Relaxed structures from a DFT study of these cases:
- interstitial F in TiAl (P4/mmm)
- a neutral Al vacancy in TiAl (P4/mmm)
- F trapped at a vacancy of Al in TiAl (P4/mmm)
- a neutral Ti vacancy in TiAl (P4/mmm)
- F trapped at a vacancy of Ti in TiAl (P4/mmm)
- F migration by the interstitial mechanism in TiAl (P4/mmm)

They can include metastable forms, forms that only their symmetry keeps from distorting, and reference structures, such as a clean host or a free molecule. Many lattices were held, and may come from another functional. Learned potentials proposed many of the starting structures, and made any amorphous part.

A supercell (48 Al, 1 F and 48 Ti atoms), relaxed in r2SCAN:
97
Lattice="0 11.2465 0 -11.2465 0 0 5.6233 5.6233 12.194" pbc="T T T"
Al -9.841 1.405 1.622
Al -6.997 1.405 1.994
Al -4.217 1.405 2.028
Al -1.438 1.404 1.994
Al -9.841 4.248 1.994
Al -7.025 4.221 2.028
Al -4.218 4.22 2.032
Al -1.41 4.221 2.027
Al -9.841 7.028 2.028
Al -7.026 7.028 2.031
Al -4.218 7.028 2.036
Al -1.409 7.029 2.031
Al -9.841 9.807 1.994
Al -7.025 9.835 2.027
Al -4.217 9.836 2.032
Al -1.41 9.836 2.028
F 1.406 12.651 3.433
Ti -5.617 2.81 4.069
Ti -2.818 2.809 4.069
Ti -8.381 2.864 4.112
Ti -0.053 2.864 4.112
Ti -8.435 5.628 4.069
Ti -5.625 5.621 4.066
Ti -2.81 5.619 4.065
Ti 0 5.628 4.069
Ti -8.436 8.427 4.069
Ti -5.626 8.435 4.066
Ti -2.811 8.434 4.066
Ti -0.001 8.427 4.07
Ti -8.381 11.191 4.113
Ti -5.618 11.245 4.069
Ti -2.819 11.245 4.07
Ti -0.055 11.191 4.113
Al -7.022 4.224 6.108
Al -4.217 4.219 6.104
Al -1.411 4.222 6.108
Al 1.406 4.206 6.101
Al -7.027 7.028 6.104
Al -4.218 7.028 6.1
Al -1.408 7.027 6.104
Al 1.406 7.028 6.102
Al -7.023 9.834 6.109
Al -4.218 9.837 6.104
Al -1.414 9.832 6.108
Al 1.405 9.85 6.101
Al -7.04 12.651 6.101
Al -4.217 12.651 6.102
Al -1.396 12.651 6.101
Al 1.406 12.651 6.213
Ti -5.621 5.624 8.133
Ti -2.812 5.623 8.134
Ti 0.001 5.625 8.136
Ti 2.811 5.626 8.136
Ti -5.623 8.434 8.134
Ti -2.813 8.433 8.133
Ti 0.001 8.43 8.136
Ti 2.81 8.431 8.136
Ti -5.62 11.247 8.136
Ti -2.815 11.247 8.136
Ti -5.619 14.056 8.136
Ti -2.814 14.056 8.136
Ti -0.009 11.237 8.159
Ti 2.818 11.239 8.159
Ti -0.007 14.064 8.159
Ti 2.82 14.066 8.159
Al -4.218 7.028 10.173
Al -1.401 7.028 10.159
Al 1.405 7.028 10.155
Al 4.212 7.028 10.158
Al -4.218 9.845 10.159
Al -1.401 9.844 10.154
Al 1.404 9.839 10.16
Al 4.211 9.845 10.155
Al -1.406 12.649 10.16
Al -4.218 12.651 10.155
Al 1.405 12.651 10.164
Al 4.217 12.652 10.16
Al -4.218 15.457 10.158
Al -1.4 15.457 10.155
Al 1.407 15.463 10.16
Al 4.212 15.458 10.154
Ti 0.016 8.439 12.183
Ti 2.793 8.439 12.183
Ti -2.776 8.47 12.181
Ti 5.587 8.47 12.18
Ti 0 11.245 12.186
Ti 2.81 11.246 12.186
Ti -2.806 11.262 12.183
Ti 5.617 11.263 12.183
Ti -2.806 14.039 12.183
Ti 5.618 14.04 12.182
Ti 0.001 14.056 12.186
Ti 2.811 14.057 12.186
Ti -2.776 16.833 12.18
Ti 5.587 16.833 12.18
Ti 0.017 16.863 12.183
Ti 2.795 16.863 12.182

A supercell (48 Al, 1 F and 48 Ti atoms), relaxed in r2SCAN:
97
Lattice="0 11.2465 0 -11.2465 0 0 5.6233 5.6233 12.194" pbc="T T T"
Ti -5.619 5.623 0.013
Ti -2.817 5.623 0.013
Al -7.038 1.414 2.034
Al -4.218 1.407 2.026
Al -1.397 1.414 2.033
Al -9.839 1.696 1.986
Al -7.034 4.219 2.031
Al -4.218 4.215 2.031
Al -1.402 4.219 2.031
Al -9.841 4.283 2.027
Al -9.841 6.964 2.028
Al -7.034 7.028 2.031
Al -4.218 7.031 2.031
Al -1.402 7.027 2.031
Al -9.84 9.552 1.985
Al -7.038 9.833 2.034
Al -4.217 9.839 2.026
Al -1.397 9.832 2.034
F -9.851 11.247 2.717
Ti -5.612 2.817 4.066
Ti -2.825 2.816 4.064
Ti -0.021 2.849 4.103
Ti -8.416 2.85 4.102
Ti -8.426 5.623 4.095
Ti -5.62 5.623 4.053
Ti -2.816 5.622 4.053
Ti -0.01 5.623 4.095
Ti -8.415 8.398 4.102
Ti -5.611 8.428 4.064
Ti -2.824 8.428 4.067
Ti -0.021 8.396 4.102
Ti -5.608 11.245 4.062
Ti -2.827 11.246 4.063
Ti -8.365 11.249 4.208
Ti -0.074 11.245 4.216
Al -7.012 4.228 6.112
Al -4.219 4.223 6.109
Al -1.425 4.228 6.112
Al 1.405 4.228 6.111
Al -7.011 7.019 6.112
Al -4.218 7.022 6.109
Al -1.424 7.018 6.113
Al 1.405 7.019 6.111
Al -6.995 9.826 6.114
Al -4.219 9.838 6.108
Al -1.442 9.824 6.118
Al 1.406 9.823 6.093
Al -6.996 12.667 6.116
Al -4.219 12.654 6.108
Al -1.442 12.668 6.117
Al 1.406 12.669 6.093
Ti 0.002 5.624 8.128
Ti 2.81 5.623 8.128
Ti -5.623 8.436 8.141
Ti -2.814 8.435 8.14
Ti 0 8.432 8.12
Ti 2.812 8.432 8.118
Ti -5.619 11.246 8.145
Ti -2.818 11.247 8.146
Ti -0.001 11.247 8.077
Ti 2.811 11.246 8.079
Ti -5.622 14.057 8.14
Ti -2.813 14.057 8.142
Ti 0 14.062 8.118
Ti 2.811 14.061 8.119
Ti -5.623 5.623 8.162
Ti -2.813 5.623 8.162
Al -1.39 9.847 10.149
Al 4.2 9.847 10.149
Al 1.405 9.85 10.147
Al -1.39 12.645 10.149
Al 1.405 12.642 10.146
Al 4.2 12.645 10.149
Al -4.218 7.042 10.155
Al -1.391 7.038 10.153
Al 1.405 7.03 10.158
Al 4.201 7.038 10.153
Al -4.218 9.842 10.156
Al -4.219 12.65 10.155
Al -4.219 15.45 10.155
Al -1.391 15.455 10.153
Al 1.405 15.463 10.158
Al 4.201 15.454 10.153
Ti -5.645 5.622 12.098
Ti -2.79 5.624 12.098
Ti -0.004 5.624 12.187
Ti 2.815 5.622 12.187
Ti -2.8 8.443 12.169
Ti 0.007 8.442 12.191
Ti 2.803 8.442 12.192
Ti 5.612 8.441 12.169
Ti -2.798 11.246 12.16
Ti 5.608 11.246 12.16
Ti 5.611 14.05 12.169
Ti -2.801 14.05 12.168
Ti 0.007 14.051 12.192
Ti 2.804 14.05 12.191

A supercell (47 Al, 1 F and 48 Ti atoms), relaxed in r2SCAN:
96
Lattice="0 11.2465 0 -11.2465 0 0 5.6233 5.6233 12.194" pbc="T T T"
Ti -2.822 2.821 0.019
Ti 0.011 2.822 0.021
Ti -8.437 5.621 0.01
Ti -5.62 5.62 0.011
Ti -8.438 8.437 0.012
Ti -5.621 8.437 0.01
Ti -2.822 11.236 0.021
Ti 0.01 11.237 0.019
F -1.406 1.405 0.771
Al -7.029 1.405 2.036
Al -9.845 4.213 2.038
Al -7.029 4.213 2.033
Al -4.212 4.212 2.038
Al -9.844 7.029 2.033
Al -7.029 7.029 2.032
Al -4.214 7.029 2.033
Al -1.406 7.029 2.036
Al -9.846 9.845 2.038
Al -7.029 9.844 2.033
Al -4.213 9.844 2.037
Al -9.795 1.407 2.061
Al -4.263 1.405 2.061
Al -1.405 4.263 2.06
Al -1.408 9.793 2.061
Ti -8.426 2.814 4.074
Ti -5.631 2.813 4.074
Ti -2.821 2.819 4.065
Ti 0.01 2.821 4.064
Ti -8.437 5.621 4.066
Ti -5.623 5.621 4.066
Ti -2.814 5.63 4.074
Ti 0.002 5.631 4.074
Ti -8.437 8.435 4.065
Ti -5.622 8.436 4.066
Ti -2.815 8.425 4.074
Ti 0.002 8.427 4.073
Ti -8.428 11.243 4.073
Ti -5.633 11.243 4.074
Ti -2.823 11.235 4.065
Ti 0.008 11.237 4.065
Al -7.03 4.207 6.091
Al -4.213 4.212 6.092
Al -1.405 4.22 6.091
Al 1.402 4.213 6.093
Al -7.029 7.029 6.084
Al -4.208 7.029 6.091
Al -1.406 7.029 6.102
Al 1.396 7.028 6.091
Al -4.214 9.844 6.094
Al -1.406 9.838 6.091
Al 1.401 9.845 6.092
Al -7.029 9.85 6.091
Al -7.029 12.652 6.102
Al -4.22 12.651 6.091
Al -1.406 12.652 6.066
Al 1.409 12.652 6.091
Ti -5.619 5.618 8.085
Ti -2.812 5.624 8.131
Ti 0.001 5.625 8.132
Ti 2.807 5.618 8.085
Ti -5.619 8.439 8.085
Ti -2.812 8.434 8.131
Ti 0.001 8.434 8.131
Ti 2.807 8.439 8.086
Ti -5.624 11.246 8.131
Ti -2.809 11.248 8.115
Ti -0.002 11.249 8.114
Ti 2.813 11.246 8.131
Ti -5.623 14.059 8.131
Ti -2.809 14.056 8.114
Ti -0.001 14.056 8.115
Ti 2.814 14.059 8.131
Al 4.218 7.029 10.066
Al -4.247 7.028 10.172
Al -1.406 7.029 10.162
Al 1.436 7.029 10.172
Al -4.222 9.835 10.161
Al -1.406 9.844 10.161
Al 1.411 9.835 10.162
Al 4.217 9.811 10.172
Al -4.214 12.651 10.161
Al -1.406 12.652 10.163
Al 1.402 12.652 10.161
Al 4.217 12.652 10.162
Al -4.223 15.469 10.162
Al -1.405 15.46 10.161
Al 1.411 15.468 10.162
Al 4.218 15.494 10.172
Ti -2.809 5.624 12.189
Ti -0.003 5.624 12.189
Ti -2.809 8.434 12.189
Ti -0.003 8.433 12.189
Ti -5.624 11.249 12.189
Ti 2.813 11.249 12.189
Ti 2.812 14.055 12.189
Ti 5.622 14.055 12.189

A supercell (48 Al, 1 F and 47 Ti atoms), relaxed in r2SCAN:
96
Lattice="0 11.2465 0 -11.2465 0 0 5.6233 5.6233 12.194" pbc="T T T"
Ti -11.236 2.765 0.001
Ti -2.801 2.8 0.002
Ti -5.626 5.626 0.002
Ti -8.449 8.449 0.01
Ti -2.765 11.235 0.001
F -10.089 10.088 0.497
Al -7.02 1.418 2.032
Al -4.203 1.4 2.026
Al -1.388 1.387 2.024
Al -9.839 4.222 2.028
Al -7.026 4.222 2.03
Al -4.213 4.213 2.029
Al -1.401 4.202 2.026
Al -9.859 7.025 2.036
Al -7.029 7.029 2.027
Al -4.222 7.026 2.03
Al -1.419 7.019 2.032
Al -4.222 9.839 2.028
Al -7.024 9.858 2.036
Al -9.815 1.472 2.076
Al -1.472 9.815 2.076
Al -9.865 9.865 2.297
Ti -8.423 8.423 4.048
Ti -0.036 8.431 4.039
Ti -8.431 11.283 4.038
Ti -8.416 2.846 4.092
Ti -5.615 2.807 4.061
Ti -2.81 2.808 4.081
Ti 0.004 2.822 4.052
Ti -8.432 5.633 4.054
Ti -5.621 5.62 4.078
Ti -2.808 5.614 4.061
Ti -0.001 5.62 4.066
Ti -5.634 8.431 4.054
Ti -2.845 8.415 4.092
Ti -5.621 11.245 4.066
Ti -2.822 11.241 4.052
Ti -0.024 11.27 4.101
Al -7.027 4.222 6.099
Al -4.215 4.215 6.092
Al -1.392 4.224 6.094
Al 1.409 4.231 6.103
Al -7.032 7.032 6.099
Al -4.223 7.026 6.099
Al -1.403 7.026 6.101
Al 1.405 7.034 6.096
Al -7.034 9.842 6.096
Al -4.231 9.836 6.103
Al -1.416 9.839 6.098
Al 1.405 9.842 6.09
Al -7.027 12.649 6.101
Al -4.224 12.638 6.094
Al -1.406 12.652 6.096
Al 1.407 12.663 6.098
Ti -5.619 5.619 8.087
Ti -2.804 5.628 8.121
Ti 0.01 5.631 8.133
Ti -2.806 8.443 8.119
Ti 0.004 8.443 8.138
Ti 2.806 8.441 8.126
Ti -5.631 11.236 8.133
Ti -2.82 11.246 8.14
Ti 2.804 11.243 8.139
Ti -0.005 11.252 8.112
Ti -2.793 14.04 8.066
Ti -5.627 14.051 8.122
Ti 0.001 14.067 8.14
Ti 2.804 14.053 8.119
Ti 2.831 5.626 8.159
Ti -5.626 8.415 8.16
Al -4.177 15.424 10.016
Al -4.21 7.011 10.161
Al -1.398 7.038 10.159
Al 1.42 7.029 10.168
Al 4.232 7.014 10.175
Al -4.221 9.833 10.168
Al -1.406 9.849 10.161
Al 1.405 9.841 10.164
Al 4.217 9.826 10.168
Al 4.208 12.644 10.159
Al -4.226 12.673 10.17
Al -1.42 12.666 10.164
Al 1.397 12.652 10.161
Al -1.426 15.472 10.17
Al 1.413 15.467 10.168
Al 4.234 15.456 10.161
Ti 0.016 5.63 12.189
Ti -2.783 5.685 12.184
Ti -2.809 8.441 12.184
Ti 0.004 8.443 12.193
Ti 2.803 11.242 12.192
Ti 5.616 11.23 12.189
Ti -2.809 11.264 12.19
Ti 5.562 14.029 12.183
Ti -0.018 14.055 12.19
Ti 2.805 14.055 12.184

A supercell (48 Al, 1 F and 47 Ti atoms), relaxed in r2SCAN:
96
Lattice="0 11.2465 0 -11.2465 0 0 5.6233 5.6233 12.194" pbc="T T T"
Ti -5.621 2.816 0.003
Ti -2.808 2.792 0.007
Ti -8.43 5.625 0.003
Ti -5.626 5.621 0.001
Ti -2.824 5.608 0.009
Ti -0.002 5.648 0
Ti -8.455 8.439 0.007
Ti -5.638 8.422 0.009
Ti -2.864 8.382 0.029
Ti -5.599 11.245 0
Al -9.844 1.403 2.017
Al -7.031 1.402 2.019
Al -4.199 1.394 2.026
Al -1.399 1.406 2.047
Al -9.845 4.216 2.019
Al -7.03 4.217 2.028
Al -4.215 4.21 2.033
Al -1.398 4.211 2.026
Al -9.852 7.047 2.026
Al -7.037 7.032 2.033
Al -4.229 7.018 2.045
Al -1.401 7.033 2.031
Al -9.84 9.848 2.047
Al -7.035 9.849 2.026
Al -4.213 9.846 2.031
Al -1.455 9.792 2.116
Ti -5.621 2.812 4.047
Ti 0.011 2.801 4.039
Ti -8.435 5.626 4.046
Ti -8.446 11.258 4.039
Ti -8.421 2.825 4.072
Ti -2.812 2.813 4.078
Ti -5.624 5.623 4.082
Ti -2.808 5.611 4.06
Ti 0.007 5.622 4.061
Ti -8.434 8.435 4.078
Ti -5.636 8.439 4.06
Ti -2.836 8.411 4.091
Ti -0.005 8.439 4.058
Ti -2.808 11.242 4.058
Ti 0 11.247 4.098
Ti -5.624 11.253 4.061
Al -7.025 4.222 6.1
Al -4.209 4.215 6.098
Al -1.386 4.219 6.094
Al 1.416 4.227 6.096
Al -7.031 7.037 6.098
Al -4.214 7.032 6.098
Al -1.399 7.02 6.1
Al 1.406 7.024 6.097
Al -4.227 9.847 6.1
Al -1.411 9.835 6.098
Al 1.401 9.849 6.093
Al -7.028 9.861 6.094
Al -1.398 12.648 6.093
Al -7.019 12.662 6.096
Al -4.223 12.652 6.097
Al 1.41 12.657 6.092
Ti -5.604 5.643 8.09
Ti -2.797 5.626 8.142
Ti 0.02 5.62 8.139
Ti -5.621 8.449 8.142
Ti -2.804 8.442 8.124
Ti -0.005 8.429 8.136
Ti 2.793 8.47 8.096
Ti -2.817 11.241 8.136
Ti -0.003 11.243 8.117
Ti -5.626 11.266 8.139
Ti 2.808 11.263 8.134
Ti -2.777 14.04 8.096
Ti 2.8 14.046 8.11
Ti 0.017 14.055 8.134
Ti 2.843 5.638 8.177
Ti -5.609 14.089 8.177
Al 4.195 7.129 10.101
Al -4.118 15.442 10.101
Al 4.213 15.459 10.056
Al -4.214 7.032 10.161
Al -1.403 7.021 10.17
Al 1.422 7.026 10.171
Al -4.226 9.844 10.17
Al -1.407 9.839 10.164
Al 1.407 9.836 10.162
Al 4.217 9.86 10.164
Al 1.399 12.646 10.166
Al -4.221 12.669 10.171
Al -1.41 12.654 10.162
Al 4.218 12.684 10.19
Al -1.386 15.463 10.164
Al 1.437 15.465 10.19
F 4.936 16.184 11.626
Ti -2.815 8.432 12.186
Ti 5.619 8.407 12.19
Ti 5.616 14.169 12.193
Ti -2.84 16.866 12.19
Ti 2.923 16.862 12.193

A supercell (48 Al, 1 F and 47 Ti atoms), relaxed in r2SCAN:
96
Lattice="0 11.2465 0 -11.2465 0 0 5.6233 5.6233 12.194" pbc="T T T"
Ti -8.411 2.84 0.023
Ti -5.617 2.82 0.006
Ti -0.013 2.826 0.013
Ti -8.428 5.624 0.011
Ti -0.006 5.624 0.007
Ti -8.412 8.409 0.023
Ti -5.617 8.426 0.006
Ti -0.016 8.422 0.013
Ti -5.616 11.247 0.004
Ti -8.456 11.249 0.054
Al -9.836 1.429 2.036
Al -7.019 1.41 2.037
Al -4.205 1.404 2.025
Al -1.397 1.406 2.016
Al -9.844 4.223 2.036
Al -7.021 4.224 2.042
Al -4.217 4.22 2.035
Al -1.411 4.217 2.031
Al -9.845 7.025 2.036
Al -7.021 7.023 2.042
Al -4.217 7.026 2.035
Al -1.411 7.029 2.032
Al -9.836 9.818 2.036
Al -7.02 9.838 2.037
Al -4.206 9.844 2.026
Al -1.397 9.841 2.016
Ti -0.002 2.801 4.035
Ti -0.002 8.444 4.034
Ti -8.447 11.247 4.02
Ti -2.792 11.247 4.029
Ti -8.425 2.821 4.074
Ti -5.619 2.81 4.054
Ti -2.819 2.817 4.08
Ti -8.438 5.623 4.06
Ti -5.625 5.623 4.097
Ti -2.815 5.623 4.065
Ti -0.005 5.623 4.063
Ti -8.426 8.425 4.074
Ti -5.619 8.437 4.055
Ti -2.819 8.429 4.079
Ti -5.617 11.246 4.062
Ti 0.003 11.246 4.089
Al -7.036 4.21 6.1
Al -4.22 4.207 6.099
Al -1.402 4.222 6.094
Al 1.398 4.221 6.097
Al -7.036 7.037 6.1
Al -4.219 7.04 6.098
Al -1.402 7.026 6.094
Al 1.397 7.026 6.097
Al -7.026 9.846 6.097
Al -4.224 9.846 6.096
Al -1.405 9.842 6.089
Al 1.406 9.841 6.09
Al -7.027 12.648 6.097
Al -4.226 12.648 6.097
Al -1.405 12.651 6.089
Al 1.406 12.651 6.09
Ti -5.633 5.623 8.068
Ti -2.83 5.625 8.135
Ti -0.008 5.624 8.137
Ti -0.008 8.433 8.138
Ti 2.789 8.45 8.115
Ti -2.799 8.454 8.098
Ti -5.627 11.247 8.136
Ti -2.809 11.248 8.128
Ti -0.004 11.246 8.116
Ti 2.805 11.246 8.142
Ti -2.799 14.04 8.098
Ti 2.789 14.044 8.114
Ti -0.009 14.06 8.137
Ti 2.817 5.623 8.155
Ti -5.627 8.414 8.179
Ti -5.628 14.079 8.18
Al -4.196 7.098 10.15
Al 4.17 7.058 10.147
Al -4.196 15.4 10.148
Al 4.167 15.434 10.147
Al -1.435 7.018 10.181
Al 1.4 7.027 10.166
Al -4.215 9.849 10.169
Al -1.412 9.839 10.163
Al 1.399 9.84 10.161
Al 4.209 9.845 10.164
Al -4.216 12.647 10.17
Al 4.208 12.648 10.164
Al -1.412 12.655 10.164
Al 1.398 12.652 10.161
Al -1.435 15.476 10.182
Al 1.399 15.466 10.166
F -4.735 5.621 11.294
Ti 2.849 5.622 12.186
Ti 2.809 8.436 12.19
Ti -0.004 11.246 12.19
Ti 2.797 11.246 12.191
Ti 2.807 14.056 12.192

A supercell (48 Al, 1 F and 47 Ti atoms), relaxed in r2SCAN:
96
Lattice="0 11.2465 0 -11.2465 0 0 5.6233 5.6233 12.194" pbc="T T T"
Ti -2.821 2.819 0.002
Al -0.04 0.038 0.07
Al -9.783 1.425 2.017
Al -7.035 1.405 2.015
Al -4.254 1.391 1.99
Al -9.848 4.209 2.016
Al -7.026 4.214 2.034
Al -4.213 4.211 2.029
Al -1.393 4.252 1.989
Al -9.846 7.042 2.019
Al -7.03 7.028 2.035
Al -4.216 7.024 2.034
Al -1.407 7.034 2.015
Al -9.851 9.85 2.043
Al -7.044 9.844 2.019
Al -4.211 9.846 2.016
Al -1.427 9.781 2.018
F -1.38 12.626 3.273
Ti -2.81 2.808 4.039
Ti 0.017 2.82 4.04
Ti -8.445 5.619 4.049
Ti -5.622 8.442 4.049
Ti -0.008 8.457 4.038
Ti -2.821 11.228 4.04
Ti -8.458 11.253 4.039
Ti -8.418 2.82 4.086
Ti -5.616 2.803 4.061
Ti -5.623 5.62 4.083
Ti -2.806 5.614 4.061
Ti -0.001 5.633 4.05
Ti -8.431 8.428 4.067
Ti -2.822 8.416 4.085
Ti -5.635 11.245 4.051
Ti 0.002 11.244 4.139
Al -7.035 4.212 6.095
Al -4.201 4.199 6.088
Al -1.401 4.193 6.084
Al 1.395 4.222 6.098
Al -7.038 7.035 6.093
Al -4.214 7.033 6.095
Al -1.4 7.022 6.095
Al 1.399 7.024 6.097
Al -7.026 9.846 6.097
Al -4.223 9.849 6.098
Al 1.406 9.84 6.099
Al -1.414 9.858 6.093
Al -7.023 12.644 6.096
Al -4.195 12.646 6.084
Al 1.387 12.659 6.093
Al -1.412 12.657 6.189
Ti -5.626 5.624 8.059
Ti -2.826 5.62 8.147
Ti -0.005 5.622 8.149
Ti -2.8 8.445 8.114
Ti 0 8.427 8.137
Ti 2.802 8.443 8.126
Ti -5.624 11.25 8.149
Ti 0.007 11.238 8.144
Ti 2.819 11.245 8.137
Ti 2.8 14.045 8.113
Ti -5.621 14.071 8.146
Ti 2.822 5.624 8.16
Ti -5.625 8.422 8.161
Ti -2.821 11.244 8.173
Ti -2.808 14.053 8.16
Ti 0.001 14.066 8.173
Al -4.219 7.03 10.148
Al 4.214 15.463 10.148
Al -1.417 7.026 10.168
Al 1.411 7.022 10.178
Al 4.221 7.023 10.17
Al -4.219 9.834 10.171
Al -1.403 9.832 10.162
Al 1.413 9.831 10.164
Al 4.222 9.833 10.178
Al 1.412 12.647 10.162
Al -4.229 12.665 10.177
Al -1.406 12.651 10.169
Al 4.218 12.661 10.168
Al -4.234 15.478 10.152
Al -1.421 15.473 10.177
Al 1.411 15.463 10.171
Ti -2.895 5.624 12.188
Ti -5.596 8.396 12.192
Ti 0.001 8.443 12.184
Ti -2.786 8.453 12.178
Ti -2.803 11.245 12.191
Ti 0.002 11.243 12.191
Ti 2.802 11.244 12.184
Ti -5.617 11.266 12.182
Ti -2.804 14.049 12.191
Ti 0 14.048 12.191
Ti 2.792 14.031 12.178
Ti 5.621 14.14 12.188
Ti 2.849 16.84 12.192
Ti -0.021 16.862 12.181
